Relaxed structures from a DFT study of an O vacancy holding one H in amorphous In-Ga-Zn oxide (In:Ga:Zn = 5:1:3)

They can include metastable forms and reference structures, such as a clean host or a free molecule. Learned potentials proposed many of the starting structures, and made any amorphous part.

A periodic cell (Ga8HIn40O95Zn24, charge +1), relaxed in r2SCAN:
168
Lattice="12.9703 0 0 0 12.9703 0 0 0 12.9703" pbc="T T T"
In 3.672 5.023 0.143
Ga 4.85 8.309 0.055
O 11.716 9.62 0.05
O 7.715 1.004 0.245
O 10.86 3.421 0.226
O 3.374 2.869 0.295
O 3.493 9.495 0.317
O 12.78 12.152 0.578
O 5.46 12.092 0.677
In 6.195 2.88 0.801
Zn 0.876 0.692 0.934
In 9.19 2.279 0.934
O 9.214 11.311 0.909
O 0.958 7.775 0.984
O 5.58 4.946 1.248
O 9.694 8.031 1.222
In 7.41 12.264 1.417
O 0.754 2.582 1.536
In 7.271 6.255 1.552
O 5.806 7.832 1.603
O 12.253 5.664 1.71
In 11.053 12.234 1.653
Zn 12.117 3.683 1.837
O 9.25 5.459 1.832
In 12.76 9.385 1.853
O 10.485 1.148 2.037
O 2.512 0.415 2.186
O 3.004 4.963 2.212
Zn 3.054 9.367 2.203
O 5.084 1.87 2.324
In 9.219 9.716 2.326
In 2.873 2.686 2.354
O 7.757 2.996 2.351
O 1.449 10.386 2.416
In 4.435 12.545 2.392
In 1.218 6.352 2.611
In 10.618 6.836 2.809
O 7.335 10.491 2.846
O 11.118 10.536 2.903
O 2.933 7.576 3.096
O 7.89 0.223 3.241
In 4.696 6.013 3.186
Zn 5.858 9.2 3.165
O 4.338 10.512 3.262
O 12.412 7.888 3.371
O 11.083 3.443 3.533
In 1.383 12.093 3.464
O 12.461 12.895 3.548
In 8.928 4.334 3.635
O 6.985 5.735 3.621
Zn 11.242 1.547 3.818
In 6.693 1.838 3.834
O 9.173 8.248 3.793
O 0.839 4.855 4.043
O 5.225 12.937 4.294
O 2.777 2.673 4.436
O 5.307 7.789 4.466
Zn 11.995 4.736 4.7
O 10.2 5.775 4.665
In 7.767 11.756 4.679
O 8.26 2.987 5.011
In 11.557 11.682 5.05
Ga 2.248 4.336 5.099
O 3.761 5.457 5.104
Ga 12.75 8.471 5.127
O 0.216 10.274 5.111
O 2.584 12.324 5.134
Zn 6.984 6.972 5.165
In 3.186 7.811 5.16
Ga 9.494 8.96 5.427
O 9.631 10.831 5.45
In 4.599 11.14 5.382
In 3.826 1.182 5.509
O 10.833 0.776 5.583
O 1.124 7.363 5.614
O 6.571 10.38 5.628
O 5.715 2.267 5.681
O 11.113 8.318 6.061
O 3.157 9.762 6.089
Zn 9.334 1.926 6.298
Zn 6.941 3.773 6.286
O 8.141 0.08 6.353
O 8.125 8.107 6.414
O 12.189 5.331 6.551
In 1.55 11.179 6.596
O 6.58 5.624 6.658
In 10.47 6.447 6.817
O 1.722 4.339 6.913
O 12.669 12.078 6.971
O 5.023 12.535 7.002
O 3.32 7.188 7.179
Ga 7.092 9.543 7.213
In 6.53 0.998 7.292
Zn 11.815 0.98 7.325
O 2.885 1.24 7.315
In 4.554 5.596 7.289
Zn 9.277 11.94 7.423
O 7.839 2.597 7.584
In 1.272 6.427 7.594
O 10.642 2.731 7.744
In 12.476 3.789 7.903
Zn 2.694 2.997 7.978
O 4.534 3.702 8.02
O 9.28 5.441 8.147
In 3.367 9.079 8.127
O 5.539 9.402 8.091
O 8.543 10.329 8.109
O 0.313 1.936 8.247
O 1.181 8.512 8.231
O 2.673 11.27 8.42
In 7.365 6.161 8.617
O 10.602 12.77 8.569
In 3.929 0.088 8.741
Zn 12.227 11.566 8.764
O 11.019 7.582 8.891
In 9.031 3.409 9.086
O 5.361 6.679 9.111
O 12.775 5.426 9.171
O 5.849 1.112 9.296
In 9.641 9.083 9.348
O 2.475 5.561 9.409
O 7.821 7.95 9.584
O 7.164 4.326 9.761
In 12.899 8.476 9.835
Zn 5.602 8.604 9.844
O 11.54 10.108 9.83
O 3.136 1.853 9.93
In 5.258 3.156 9.867
Zn 10.954 5.969 9.917
In 0.999 1.377 10.124
Ga 10.334 0.545 10.24
O 3.625 9.103 10.178
O 0.518 12.268 10.156
O 8.841 1.572 10.262
Zn 3.978 6.259 10.399
In 2.468 10.869 10.515
H 11.566 1.574 10.621
O 10.208 4.346 10.632
Ga 1.103 5.268 10.601
O 0.413 3.352 10.881
O 4.022 12.21 10.963
In 7.131 0.785 11.13
O 0.641 7.069 11.177
O 4.857 4.668 11.313
O 7.239 11.719 11.326
Zn 11.532 3.133 11.389
O 0.998 9.762 11.364
O 9.295 9.239 11.49
O 10.513 12.257 11.537
Zn 6.785 4.936 11.597
Zn 7.68 8.121 11.553
In 12.377 11.193 11.715
O 5.59 2.039 11.826
O 6.003 9.096 11.782
In 3.679 1.18 11.939
Zn 5.477 11.082 11.926
Zn 8.972 11.155 11.902
O 10.95 6.657 11.987
O 1.609 1.075 12.138
O 3.767 6.989 12.268
Zn 2.054 8.292 12.347
O 7.779 6.426 12.431
O 1.576 5.059 12.47
In 9.596 5.12 12.65
Ga 10.497 8.35 12.59
Zn 1.345 3.125 12.691
O 7.944 3.718 12.683
Zn 12.88 6.404 12.925

A periodic cell (Ga8HIn40O95Zn24, charge +1), relaxed in HSE06:
168
Lattice="12.9703 0 0 0 12.9703 0 0 0 12.9703" pbc="T T T"
In 3.717 5.001 0.087
Ga 4.829 8.282 0.058
O 11.746 9.62 0.058
O 7.709 0.965 0.24
O 10.889 3.414 0.232
O 3.378 2.868 0.276
O 3.471 9.454 0.339
O 12.77 12.197 0.554
O 5.512 12.018 0.729
In 6.272 2.774 0.752
Zn 0.923 0.699 0.905
In 9.228 2.228 0.867
O 5.733 4.821 0.855
O 9.208 11.283 0.924
O 0.948 7.775 0.997
O 9.765 8.039 1.25
O 0.806 2.595 1.532
In 7.436 12.244 1.455
In 7.208 6.164 1.563
O 5.714 7.756 1.636
In 11.063 12.195 1.636
O 12.263 5.662 1.731
Zn 12.17 3.683 1.807
O 9.214 5.45 1.868
In 12.742 9.361 1.885
O 10.435 1.08 2.04
O 2.529 0.42 2.184
O 3.14 5.033 2.175
Zn 3.021 9.403 2.217
O 5.12 1.868 2.291
In 2.923 2.716 2.327
O 7.82 2.953 2.331
In 9.228 9.691 2.349
O 1.402 10.399 2.447
In 4.444 12.558 2.374
In 1.223 6.372 2.601
In 10.61 6.823 2.815
O 7.364 10.464 2.883
O 11.115 10.521 2.892
O 2.861 7.628 3.17
Zn 5.835 9.228 3.171
O 7.83 0.201 3.282
In 4.62 6.177 3.251
O 4.319 10.544 3.263
O 12.405 7.869 3.4
O 11.159 3.381 3.512
In 1.396 12.122 3.453
In 9.103 4.182 3.573
O 6.725 5.77 3.57
O 12.46 12.852 3.563
Zn 11.251 1.482 3.801
In 6.696 1.861 3.815
O 9.185 8.219 3.804
O 0.893 4.875 4.011
O 5.144 0.004 4.282
O 2.822 2.732 4.395
O 5.241 7.903 4.54
O 10.219 5.707 4.618
Zn 12.058 4.705 4.67
In 7.804 11.746 4.713
O 8.285 3.001 5
Ga 2.266 4.368 5.114
O 3.734 5.526 5.145
In 11.562 11.664 5.075
O 2.535 12.342 5.146
Zn 6.902 6.984 5.157
In 3.119 7.87 5.224
Ga 12.71 8.432 5.168
O 0.166 10.227 5.179
Ga 9.47 8.933 5.442
O 9.641 10.803 5.441
In 4.577 11.18 5.374
In 3.815 1.22 5.472
O 10.825 0.76 5.583
O 5.735 2.278 5.648
O 1.088 7.35 5.695
O 6.545 10.454 5.659
O 11.062 8.235 6.078
O 3.145 9.811 6.123
Zn 9.326 1.928 6.323
Zn 6.955 3.794 6.262
O 8.145 0.077 6.387
O 8.056 8.138 6.381
O 12.145 5.233 6.525
In 1.529 11.189 6.598
O 6.589 5.642 6.658
In 10.45 6.347 6.757
O 1.725 4.363 6.913
O 12.656 12.066 6.984
O 5.006 12.569 6.987
O 3.332 7.236 7.218
Ga 7.072 9.566 7.211
In 6.517 1.015 7.261
Zn 11.796 0.97 7.326
O 2.902 1.315 7.264
In 4.572 5.65 7.269
Zn 9.252 11.934 7.478
O 7.811 2.62 7.593
In 1.313 6.439 7.657
O 10.619 2.73 7.77
In 12.465 3.774 7.922
Zn 2.731 3.051 7.988
O 4.562 3.762 8.004
O 9.257 5.448 8.122
O 5.54 9.441 8.117
O 8.556 10.294 8.11
O 0.28 1.927 8.249
In 3.378 9.127 8.155
O 1.207 8.524 8.279
O 2.648 11.326 8.427
In 7.364 6.163 8.641
O 10.595 12.77 8.587
In 3.895 0.131 8.69
Zn 12.219 11.574 8.787
O 11.036 7.598 8.951
In 9.022 3.416 9.099
O 5.373 6.707 9.093
O 12.784 5.422 9.152
O 5.832 1.132 9.26
O 2.454 5.574 9.402
In 9.64 9.062 9.37
O 7.829 7.936 9.613
In 5.358 3.182 9.799
O 7.197 4.36 9.816
In 12.897 8.5 9.845
O 11.534 10.114 9.849
O 3.087 1.832 9.873
Zn 10.983 5.98 9.94
Zn 5.617 8.625 9.86
In 0.972 1.381 10.116
O 3.65 9.179 10.189
O 0.497 12.286 10.174
Ga 10.322 0.538 10.254
O 8.826 1.555 10.25
Zn 3.99 6.239 10.36
In 2.47 10.911 10.518
H 11.559 1.565 10.634
O 10.22 4.356 10.619
Ga 1.1 5.278 10.603
O 0.411 3.361 10.87
O 4.016 12.235 10.993
In 7.124 0.756 11.1
O 4.804 4.623 11.206
O 0.625 7.076 11.174
O 7.24 11.707 11.291
Zn 11.532 3.147 11.379
O 1.01 9.789 11.351
O 9.305 9.219 11.512
O 10.503 12.252 11.547
Zn 7.689 8.09 11.582
Zn 6.719 4.894 11.722
In 12.377 11.195 11.721
O 5.609 2.016 11.786
O 6.01 9.075 11.821
In 3.676 1.233 11.859
Zn 5.484 11.085 11.934
Zn 8.964 11.138 11.913
O 10.954 6.639 12.028
O 1.623 1.101 12.11
O 3.78 6.969 12.233
Zn 2.042 8.299 12.343
O 1.588 5.065 12.46
O 7.802 6.404 12.473
O 8.052 3.635 12.633
Ga 10.523 8.348 12.602
Zn 1.365 3.133 12.673
In 9.591 5.106 12.659
Zn 12.883 6.4 12.931

A periodic cell (Ga8HIn40O95Zn24, charge -1), relaxed in r2SCAN:
168
Lattice="12.9703 0 0 0 12.9703 0 0 0 12.9703" pbc="T T T"
Ga 4.953 8.172 0.036
O 11.69 9.684 0.031
In 3.728 4.973 0.14
O 7.698 1.056 0.246
O 10.896 3.403 0.226
O 3.422 2.861 0.302
O 3.84 9.623 0.278
O 12.752 12.155 0.589
O 5.081 12.525 0.616
In 6.237 2.82 0.761
In 9.216 2.284 0.921
O 1.073 7.841 0.877
Zn 0.879 0.69 0.986
O 9.228 11.373 0.968
O 5.632 4.916 1.25
O 9.705 8.064 1.193
In 7.25 12.228 1.227
O 0.773 2.621 1.537
In 7.356 6.172 1.508
O 5.824 7.724 1.625
O 12.336 5.705 1.694
In 12.839 9.456 1.739
In 11.044 12.269 1.689
Zn 12.139 3.719 1.788
O 9.348 5.455 1.815
O 10.426 1.154 2.121
Zn 3.141 9.452 2.127
O 3.055 5.011 2.207
O 2.437 0.483 2.326
In 9.229 9.752 2.305
O 1.524 10.452 2.334
O 5.075 1.995 2.393
In 2.868 2.733 2.358
O 7.8 3.024 2.365
In 1.294 6.401 2.549
In 4.39 12.707 2.502
In 10.662 6.873 2.75
O 7.276 10.46 2.744
O 11.143 10.551 2.916
O 2.99 7.655 3.031
O 7.634 0.193 3.106
In 4.768 6.037 3.128
O 12.441 7.968 3.247
Zn 5.838 9.2 3.18
O 4.359 10.584 3.27
O 11.142 3.469 3.528
In 1.37 12.067 3.542
In 8.987 4.346 3.632
O 7.048 5.742 3.595
O 12.466 12.926 3.552
O 9.178 8.261 3.744
Zn 11.279 1.584 3.838
In 6.693 1.916 3.849
O 0.908 4.934 4.033
O 5.135 0.037 4.393
O 2.789 2.72 4.442
O 5.332 7.79 4.463
Zn 12.056 4.789 4.643
O 10.273 5.819 4.618
In 7.641 11.755 4.567
O 8.261 3.045 5.034
Ga 12.73 8.56 4.991
O 0.227 10.352 5.019
In 11.505 11.713 5.025
Ga 2.288 4.367 5.106
O 3.789 5.513 5.077
Zn 7.009 6.94 5.144
In 3.223 7.81 5.12
O 2.515 12.357 5.248
Ga 9.473 8.97 5.378
O 9.555 10.844 5.374
In 4.52 11.196 5.425
O 1.125 7.468 5.458
O 10.786 0.757 5.563
In 3.786 1.273 5.611
O 6.497 10.398 5.628
O 5.742 2.298 5.722
O 11.126 8.366 5.981
O 3.131 9.74 6.063
O 8.045 0.067 6.227
Zn 9.337 1.948 6.257
Zn 6.978 3.749 6.407
O 8.104 8.126 6.356
O 12.278 5.408 6.499
O 6.55 5.625 6.625
In 1.455 11.139 6.638
In 10.518 6.462 6.775
O 1.787 4.397 6.92
O 12.561 12.034 6.973
O 4.912 12.585 7.029
O 3.217 7.135 7.195
Ga 7.051 9.521 7.19
In 6.513 0.973 7.295
In 4.529 5.582 7.275
Zn 9.195 11.893 7.257
Zn 11.688 1.008 7.391
O 2.888 1.53 7.402
In 1.11 6.502 7.366
O 10.75 2.885 7.473
O 7.938 2.504 7.656
In 12.662 3.762 7.806
O 9.214 5.392 7.894
O 4.759 3.715 8.065
O 1.121 8.589 8.098
In 3.319 9.069 8.093
O 5.501 9.339 8.088
O 8.505 10.306 8.076
O 0.19 1.854 8.362
Zn 2.829 3.221 8.369
O 2.656 11.279 8.37
O 10.413 12.74 8.496
In 7.376 6.126 8.561
In 3.812 0.193 8.756
O 11.086 7.546 8.793
Zn 12.084 11.646 8.794
In 9.259 3.503 9.006
O 0.006 5.46 9.034
O 5.356 6.651 9.093
O 5.793 1.067 9.262
In 9.684 9.057 9.274
O 7.932 7.88 9.482
O 2.699 5 9.558
O 7.317 4.321 9.743
In 12.96 8.515 9.796
Zn 5.468 8.555 9.85
O 11.534 10.066 9.777
In 5.468 3.102 9.915
O 3.047 1.787 10.043
Zn 11.243 6.041 9.959
Ga 9.613 0.261 10.137
O 0.522 12.174 10.124
O 3.476 9.055 10.162
In 0.845 1.357 10.301
O 9.876 2.033 10.358
Zn 4.092 6.038 10.404
In 2.374 10.908 10.449
O 10.342 4.549 10.602
Ga 1.182 5.151 10.577
O 0.371 3.443 10.923
O 3.984 12.124 10.943
O 0.788 7.018 11.02
In 7.15 0.488 11.105
Zn 11.41 2.818 11.315
H 12.164 1.265 11.353
O 5.057 4.613 11.392
Zn 7.735 8.033 11.429
O 9.318 9.191 11.43
O 0.978 9.74 11.382
O 10.406 12.134 11.408
Zn 6.973 4.918 11.576
O 6.029 8.847 11.678
In 12.321 11.257 11.694
O 5.673 1.931 11.774
In 3.763 1.057 12.041
O 11.136 6.725 12.018
Zn 8.929 11.044 11.995
Zn 2.133 8.217 12.132
O 7.022 11.499 12.107
O 1.704 1.003 12.248
O 3.775 6.955 12.239
Zn 5.074 10.968 12.273
O 7.934 6.413 12.42
O 1.635 5.072 12.512
In 9.751 5.114 12.6
Ga 10.524 8.368 12.571
Zn 1.357 3.106 12.67
O 8.026 3.748 12.73
Zn 0.041 6.407 12.874

A periodic cell (Ga8HIn40O95Zn24, charge -1), relaxed in HSE06:
168
Lattice="12.9703 0 0 0 12.9703 0 0 0 12.9703" pbc="T T T"
Ga 4.937 8.141 0.037
O 11.735 9.675 0.033
In 3.758 4.958 0.103
O 10.89 3.413 0.238
O 7.699 1.036 0.257
O 3.423 2.861 0.278
O 3.803 9.57 0.28
O 12.735 12.2 0.567
In 6.262 2.758 0.727
O 5.228 12.355 0.754
In 9.229 2.259 0.895
O 1.07 7.832 0.896
Zn 0.905 0.703 0.966
O 9.241 11.346 0.98
O 5.684 4.815 1.074
O 9.773 8.076 1.221
In 7.293 12.2 1.254
O 0.805 2.636 1.541
In 7.302 6.086 1.53
O 5.761 7.661 1.64
O 12.346 5.705 1.714
In 11.054 12.25 1.69
Zn 12.162 3.722 1.78
O 9.316 5.459 1.849
In 12.825 9.426 1.774
O 10.42 1.127 2.109
Zn 3.12 9.463 2.138
O 3.121 5.049 2.18
O 2.449 0.478 2.315
In 2.903 2.742 2.326
In 9.248 9.734 2.328
O 1.491 10.455 2.342
O 5.097 1.978 2.366
O 7.841 3.014 2.355
In 1.313 6.396 2.535
In 4.389 12.702 2.512
In 10.657 6.865 2.766
O 7.318 10.435 2.792
O 11.149 10.545 2.91
O 7.63 0.177 3.144
O 2.952 7.671 3.078
In 4.725 6.122 3.163
Zn 5.832 9.226 3.206
O 12.431 7.959 3.277
O 4.337 10.581 3.297
O 11.19 3.44 3.531
In 1.372 12.076 3.527
In 9.108 4.256 3.606
O 6.868 5.753 3.574
O 12.466 12.896 3.566
Zn 11.284 1.547 3.829
In 6.712 1.924 3.819
O 9.196 8.245 3.759
O 0.939 4.955 4.018
O 5.095 0.052 4.391
O 2.822 2.76 4.397
O 5.288 7.855 4.512
Zn 12.094 4.798 4.634
O 10.29 5.784 4.605
In 7.676 11.75 4.595
O 8.285 3.048 5.017
Ga 12.715 8.543 5.021
Ga 2.303 4.385 5.102
O 3.779 5.546 5.097
Zn 6.956 6.944 5.141
O 0.203 10.333 5.056
In 11.515 11.708 5.051
In 3.189 7.845 5.156
O 2.49 12.365 5.233
Ga 9.462 8.956 5.394
O 9.572 10.831 5.383
In 4.511 11.214 5.424
O 1.113 7.474 5.516
O 10.785 0.746 5.564
In 3.797 1.305 5.554
O 5.768 2.299 5.686
O 6.49 10.451 5.653
O 11.103 8.33 5.996
O 3.12 9.773 6.096
O 8.052 0.063 6.261
Zn 9.326 1.942 6.272
O 8.062 8.146 6.337
Zn 6.993 3.761 6.373
O 12.283 5.393 6.497
O 6.558 5.631 6.632
In 1.455 11.165 6.63
In 10.539 6.435 6.785
O 1.775 4.406 6.902
O 12.562 12.025 6.988
O 4.905 12.6 7.009
O 3.233 7.158 7.21
Ga 7.041 9.536 7.19
In 6.501 0.982 7.27
O 2.898 1.582 7.319
In 4.549 5.616 7.263
Zn 9.187 11.878 7.295
Zn 11.677 1.01 7.39
In 1.138 6.489 7.404
O 10.739 2.895 7.474
O 7.909 2.523 7.662
In 12.648 3.767 7.803
O 9.206 5.4 7.877
O 4.75 3.76 8.064
O 1.148 8.559 8.142
In 3.324 9.088 8.107
O 5.505 9.356 8.101
O 8.517 10.274 8.085
O 0.183 1.87 8.34
Zn 2.831 3.249 8.342
O 2.635 11.331 8.376
O 10.411 12.746 8.508
In 7.384 6.138 8.566
In 3.763 0.236 8.667
O 11.085 7.545 8.808
Zn 12.07 11.641 8.811
In 9.259 3.519 8.999
O 12.964 5.455 9.025
O 5.371 6.666 9.085
O 5.738 1.089 9.215
In 9.686 9.035 9.295
O 2.66 5.037 9.523
O 7.95 7.858 9.515
In 5.577 3.113 9.845
O 7.347 4.351 9.758
In 12.969 8.529 9.808
O 11.531 10.051 9.784
Zn 5.476 8.572 9.865
O 2.943 1.753 9.957
Zn 11.259 6.055 9.991
Ga 9.619 0.283 10.148
O 0.506 12.175 10.139
O 3.501 9.12 10.155
In 0.769 1.361 10.288
O 9.895 2.052 10.328
Zn 4.093 6.013 10.364
In 2.382 10.946 10.452
O 10.317 4.574 10.604
Ga 1.172 5.164 10.576
O 0.347 3.467 10.919
O 0.755 7.02 11.029
O 3.954 12.149 11.041
In 7.143 0.451 11.11
H 12.13 1.267 11.322
Zn 11.391 2.87 11.304
O 5.037 4.564 11.312
O 0.997 9.754 11.363
O 10.41 12.127 11.396
Zn 7.746 8.011 11.462
O 9.335 9.169 11.451
Zn 6.936 4.896 11.628
O 5.664 1.89 11.746
O 6.034 8.819 11.707
In 12.325 11.255 11.701
In 3.704 1.158 11.893
O 11.126 6.711 12.05
Zn 8.939 11.032 11.994
O 7.044 11.487 12.074
O 1.676 1.064 12.218
O 3.781 6.93 12.206
Zn 2.136 8.238 12.155
Zn 5.077 10.965 12.303
O 1.652 5.075 12.498
O 7.921 6.391 12.465
In 9.728 5.11 12.608
Ga 10.553 8.369 12.586
Zn 1.343 3.125 12.662
O 8.064 3.702 12.695
Zn 0.042 6.403 12.883

A periodic cell (Ga8HIn40O95Zn24, charge +1), relaxed in r2SCAN:
168
Lattice="12.9703 0 0 0 12.9703 0 0 0 12.9703" pbc="T T T"
In 3.656 5.033 0.133
Ga 4.841 8.328 0.069
O 11.703 9.672 0.066
O 7.715 0.957 0.247
O 10.848 3.409 0.199
O 3.35 2.889 0.282
O 3.473 9.496 0.341
O 12.857 12.103 0.597
O 5.482 12.061 0.679
In 6.196 2.881 0.778
O 9.072 11.191 0.849
Zn 0.833 0.716 0.937
In 9.203 2.249 0.897
O 0.924 7.789 0.98
O 5.586 4.949 1.205
O 9.699 8.054 1.232
In 10.926 12.146 1.26
O 0.743 2.595 1.527
In 7.262 6.272 1.539
In 7.397 12.259 1.49
O 5.78 7.831 1.623
O 12.243 5.652 1.697
Zn 12.093 3.676 1.763
O 9.223 5.45 1.793
In 12.759 9.415 1.873
O 10.458 1.002 1.962
O 2.511 0.44 2.163
O 3.007 4.982 2.206
Zn 3.049 9.37 2.227
O 5.073 1.886 2.297
In 2.857 2.707 2.344
O 7.755 2.946 2.321
In 9.21 9.706 2.386
In 4.423 12.558 2.356
O 1.45 10.377 2.49
In 1.196 6.342 2.586
In 10.61 6.809 2.766
O 11.113 10.629 2.801
O 7.338 10.491 2.914
O 2.893 7.576 3.113
In 4.689 6.029 3.175
Zn 5.851 9.215 3.185
O 7.872 0.218 3.32
O 4.338 10.534 3.256
O 11.016 3.346 3.414
O 12.391 7.868 3.367
In 1.425 12.128 3.464
In 8.898 4.286 3.569
O 6.947 5.725 3.603
Zn 11.238 1.449 3.716
O 12.559 12.942 3.74
In 6.644 1.836 3.829
O 9.154 8.181 3.797
O 0.826 4.847 4.029
O 5.149 0.018 4.27
O 2.761 2.699 4.433
O 5.29 7.793 4.467
Zn 11.965 4.57 4.59
O 10.168 5.702 4.576
In 7.833 11.743 4.756
In 11.543 11.55 4.914
O 8.24 2.978 4.997
Ga 2.22 4.356 5.118
O 3.741 5.473 5.119
Zn 6.971 6.983 5.142
O 0.17 10.135 5.125
In 3.164 7.787 5.168
Ga 12.715 8.345 5.151
O 2.554 12.286 5.194
O 9.649 10.735 5.308
Ga 9.484 8.889 5.438
In 4.577 11.179 5.367
In 3.794 1.197 5.509
O 10.841 0.864 5.599
O 5.707 2.286 5.692
O 1.102 7.271 5.69
O 6.547 10.429 5.66
O 11.073 8.165 6.072
O 3.188 9.733 6.073
Zn 9.287 1.869 6.253
Zn 6.957 3.779 6.286
O 11.993 5.002 6.448
O 8.08 8.127 6.429
O 8.179 0.046 6.47
O 6.613 5.635 6.65
In 1.509 11.017 6.586
In 10.408 6.262 6.683
O 1.717 4.366 6.95
O 12.625 11.941 6.933
Zn 12.193 0.863 6.958
O 4.997 12.589 6.982
O 3.371 7.225 7.201
Ga 7.127 9.615 7.229
In 6.518 1.028 7.299
O 2.85 1.303 7.3
In 4.592 5.62 7.274
O 7.882 2.607 7.584
In 1.373 6.498 7.695
Zn 9.275 12.155 7.795
O 10.616 2.778 7.946
In 12.606 3.791 7.945
Zn 2.743 3.044 8.015
O 4.569 3.736 8.023
In 3.459 9.129 8.128
O 5.594 9.492 8.144
O 8.627 10.389 8.077
O 0.268 1.874 8.175
O 9.288 5.458 8.186
O 1.233 8.622 8.233
H 10.758 1.9 8.352
O 2.688 11.278 8.387
In 7.376 6.222 8.607
O 10.689 0.031 8.75
In 3.879 0.126 8.714
Zn 12.185 11.684 8.794
O 11.064 7.635 8.974
O 12.813 5.522 9.069
O 5.375 6.727 9.101
In 8.92 3.424 9.22
O 5.808 1.154 9.283
In 9.667 9.107 9.346
O 2.494 5.594 9.432
O 7.825 8.004 9.582
O 7.115 4.39 9.769
In 12.897 8.521 9.817
O 11.543 10.187 9.844
O 3.062 1.888 9.907
In 5.245 3.178 9.885
Zn 10.938 5.97 9.866
Zn 5.651 8.646 9.871
In 0.893 1.402 10.134
O 0.576 12.268 10.146
O 3.668 9.13 10.187
O 8.833 1.531 10.272
Zn 4.003 6.312 10.403
Ga 10.548 0.788 10.536
In 2.479 10.878 10.484
O 10.227 4.371 10.636
Ga 1.086 5.298 10.594
O 0.36 3.428 10.773
O 4 12.248 10.966
In 7.116 0.781 11.125
O 0.643 7.09 11.155
O 7.209 11.708 11.193
Zn 11.463 2.923 11.314
O 4.836 4.69 11.307
O 1.021 9.759 11.352
O 9.307 9.265 11.478
Zn 6.754 4.968 11.63
Zn 7.702 8.146 11.566
In 12.432 11.191 11.692
O 10.541 12.3 11.737
O 5.567 2.034 11.821
O 6.017 9.111 11.818
Zn 8.927 11.185 11.825
In 3.625 1.217 11.91
Zn 5.481 11.106 11.905
O 10.953 6.687 12.013
O 1.549 1.148 12.135
O 3.761 7.006 12.274
O 7.783 6.441 12.422
Zn 2.045 8.299 12.358
O 1.551 5.066 12.465
O 7.937 3.7 12.64
In 9.61 5.111 12.622
Ga 10.496 8.384 12.598
Zn 1.3 3.149 12.658
Zn 12.844 6.43 12.902
